Relaxed point defects in RuSi (P213)

Each is one defect in a periodic cell, named by the atoms that it adds and removes. Nearby atoms may have rearranged, and its site needn't be the most stable one. Unless it was free, the lattice is the bulk crystal's, which may come from another functional.

One interstitial K atom (KRu36Si36, charge +1), loosely relaxed in r2SCAN:
73
Lattice="0 -4.7053 -9.4105 -9.4105 0 4.7053 -4.7053 9.4105 0" pbc="T T T"
Ru -5.259 2.826 -7.574
Si -2.785 -2.742 -7.512
Si -3.025 2.008 -7.197
Si -5.042 -4.371 -6.723
Ru -7.364 -0.427 -6.668
Si -5.109 0.399 -6.667
Si -5.134 5.094 -6.639
Ru -7.572 4.134 -6.536
Ru -2.936 -0.548 -6.384
Ru -11.116 1.726 -5.382
Ru -6.267 -3.05 -5.345
Ru -1.813 -2.934 -5.26
Ru -6.451 1.84 -5.253
K -8.587 -2.167 -5.095
Si -4.21 -2.028 -5.076
Si -8.933 2.778 -5.133
Si -4.29 2.774 -5.038
Si -6.497 -0.373 -4.341
Si -11.261 4.201 -4.331
Si -6.611 4.245 -4.321
Si -1.945 -0.445 -4.215
Ru -8.764 0.576 -4.195
Ru -4.175 5.244 -4.186
Ru -4.162 0.533 -4.11
Ru -13.491 4.959 -4.109
Ru -8.809 5.137 -4.12
Si -11.082 0.449 -3.415
Ru -5.256 -1.903 -2.928
Ru -10.037 2.744 -2.89
Ru -5.29 2.882 -2.897
Ru -5.24 7.56 -2.93
Ru -10.072 -1.69 -2.803
Si -7.436 1.898 -2.763
Si -2.782 1.913 -2.804
Si -7.464 6.575 -2.776
Si -7.432 -2.935 -2.677
Si -5.174 5.102 -1.983
Si -5.114 0.338 -1.92
Ru -3.032 4.144 -1.905
Si -9.837 5.019 -1.927
Ru -7.53 -0.635 -1.801
Ru -2.905 -0.641 -1.826
Ru -7.631 4.069 -1.796
Si -9.567 0.45 -1.671
Ru -12.296 4.132 -1.709
Ru -1.928 1.666 -0.61
Ru -6.46 6.452 -0.575
Ru -11.187 1.761 -0.458
Ru -6.467 1.766 -0.548
Si -4.253 2.721 -0.456
Ru -11.18 6.451 -0.532
Si -8.98 7.428 -0.461
Si -8.995 -1.975 -0.435
Si -4.25 7.412 -0.438
Si -8.972 2.771 -0.329
Si -6.592 -0.456 0.407
Si -6.557 4.266 0.379
Si -6.6 8.905 0.379
Ru -4.12 0.48 0.512
Si -11.335 4.287 0.467
Ru -8.808 5.25 0.465
Ru -8.808 0.537 0.624
Ru -4.005 5.267 0.556
Ru -5.116 2.876 1.725
Si -7.298 1.943 1.839
Ru -9.979 2.968 1.841
Ru -9.904 7.561 1.752
Si -12.158 6.606 1.867
Si -7.426 6.616 1.903
Si -9.55 5.233 2.664
Si -9.826 0.304 2.819
Ru -12.258 8.776 2.884
Si -10.747 3.886 4.213

One interstitial K atom (KRu36Si36, charge -1), loosely relaxed in r2SCAN:
73
Lattice="0 -4.7053 -9.4105 -9.4105 0 4.7053 -4.7053 9.4105 0" pbc="T T T"
Ru -5.177 2.899 -7.79
Si -2.757 -2.826 -7.526
Si -5.091 5.104 -6.783
Si -5.044 -4.327 -6.722
Si -5.148 0.329 -6.697
Ru -7.555 4.158 -6.645
Ru -2.917 -0.605 -6.505
Ru -6.285 2.044 -5.462
Ru -6.364 -3.054 -5.292
Ru -1.753 -2.92 -5.294
Ru -11.257 1.773 -5.31
Si -9.165 2.815 -5.33
Si -8.961 -1.936 -5.2
Si -4.214 -2.043 -5.066
Si -4.142 2.743 -5.071
Si -6.343 4.32 -4.554
Si -11.332 -0.473 -4.312
Si -1.891 -0.46 -4.285
Si -11.344 4.236 -4.345
Ru -8.781 -4.161 -4.25
K -6.667 -0.32 -4.205
Ru -8.663 5.059 -4.153
Ru -4.017 0.515 -4.141
Ru -4.132 5.19 -4.139
Ru -9.123 0.636 -4.006
Si -7.603 2.606 -3.656
Ru -9.965 -1.936 -2.973
Ru -5.248 2.818 -2.876
Ru -10.023 2.947 -2.89
Ru -5.212 7.558 -2.939
Si -7.358 -2.892 -2.782
Ru -5.069 -2.021 -2.794
Si -12.218 1.94 -2.807
Si -7.421 6.568 -2.78
Si -2.777 1.89 -2.744
Si -10.051 0.091 -1.872
Si -4.999 0.298 -1.914
Si -5.094 5.009 -1.936
Si -9.759 5.116 -1.913
Ru -2.786 -0.63 -1.799
Si -8.198 1.479 -1.846
Ru -2.882 4.105 -1.794
Ru -12.319 4.152 -1.814
Ru -7.618 -0.746 -1.675
Ru -7.587 4 -1.727
Ru -1.758 1.743 -0.592
Ru -11.226 1.779 -0.605
Ru -6.456 6.387 -0.607
Ru -6.393 1.645 -0.499
Si -4.225 2.684 -0.452
Ru -11.179 6.407 -0.488
Si -4.248 7.394 -0.517
Si -8.968 -2.055 -0.402
Si -8.943 7.408 -0.444
Si -9.161 2.946 -0.297
Si -11.36 4.246 0.427
Si -6.581 4.193 0.438
Si -6.573 8.968 0.368
Si -6.616 -0.52 0.457
Ru -4.08 0.465 0.486
Ru -8.858 0.585 0.486
Ru -8.844 5.228 0.541
Ru -4.111 5.18 0.548
Ru -5.135 2.781 1.756
Ru -10.016 2.873 1.818
Si -7.356 6.576 1.838
Ru -9.91 7.546 1.775
Si -7.365 1.834 1.913
Si -12.144 6.594 1.895
Si -9.781 0.382 2.732
Ru -7.545 4.035 2.667
Si -9.751 5.034 2.839
Ru -12.274 8.82 2.829

One interstitial K atom (KRu36Si36, atomic moments summing to 1 μB), loosely relaxed in r2SCAN:
73
Lattice="0 -4.7053 -9.4105 -9.4105 0 4.7053 -4.7053 9.4105 0" pbc="T T T"
Ru -5.184 2.893 -7.779
Si -2.754 -2.828 -7.526
Si -5.089 5.101 -6.776
Si -5.043 -4.327 -6.715
Si -5.127 0.34 -6.703
Ru -7.551 4.15 -6.638
Ru -2.911 -0.608 -6.51
Ru -6.292 2.014 -5.445
Ru -6.371 -3.053 -5.293
Ru -1.753 -2.918 -5.297
Ru -11.255 1.77 -5.31
Si -9.169 2.812 -5.337
Si -8.96 -1.946 -5.201
Si -4.217 -2.042 -5.066
Si -4.142 2.74 -5.077
Si -6.35 4.33 -4.547
Si -11.331 -0.476 -4.319
Si -1.893 -0.462 -4.285
Si -11.345 4.234 -4.343
Ru -8.786 -4.165 -4.243
K -6.663 -0.319 -4.21
Ru -8.67 5.062 -4.155
Ru -4.015 0.521 -4.146
Ru -4.132 5.188 -4.144
Ru -9.108 0.615 -4.011
Si -7.616 2.623 -3.652
Ru -9.956 -1.929 -2.975
Ru -5.261 2.821 -2.889
Ru -10.016 2.935 -2.895
Ru -5.213 7.562 -2.943
Si -7.358 -2.891 -2.782
Ru -5.07 -2.017 -2.797
Si -12.211 1.933 -2.805
Si -7.422 6.57 -2.783
Si -2.778 1.89 -2.74
Si -10.046 0.092 -1.865
Si -4.998 0.299 -1.916
Si -5.094 5.012 -1.939
Si -9.763 5.114 -1.921
Ru -2.787 -0.627 -1.799
Si -8.193 1.481 -1.844
Ru -12.316 4.145 -1.818
Ru -2.885 4.105 -1.801
Ru -7.615 -0.743 -1.676
Ru -7.589 4.006 -1.724
Ru -1.759 1.744 -0.588
Ru -11.219 1.778 -0.602
Ru -6.457 6.391 -0.609
Ru -6.386 1.651 -0.501
Ru -11.178 6.403 -0.493
Si -4.252 7.395 -0.513
Si -8.964 -2.057 -0.404
Si -4.221 2.687 -0.449
Si -8.945 7.411 -0.445
Si -9.156 2.946 -0.293
Si -11.36 4.244 0.426
Si -6.577 4.205 0.434
Si -6.573 8.966 0.367
Si -6.611 -0.518 0.455
Ru -4.081 0.467 0.493
Ru -8.851 0.583 0.493
Ru -8.841 5.23 0.539
Ru -4.109 5.184 0.543
Ru -5.148 2.797 1.761
Ru -10.012 2.874 1.819
Si -7.362 6.576 1.842
Ru -9.912 7.546 1.773
Si -7.373 1.833 1.92
Si -12.144 6.591 1.895
Si -9.782 0.38 2.733
Ru -7.555 4.036 2.677
Si -9.761 5.037 2.833
Ru -12.279 8.814 2.832
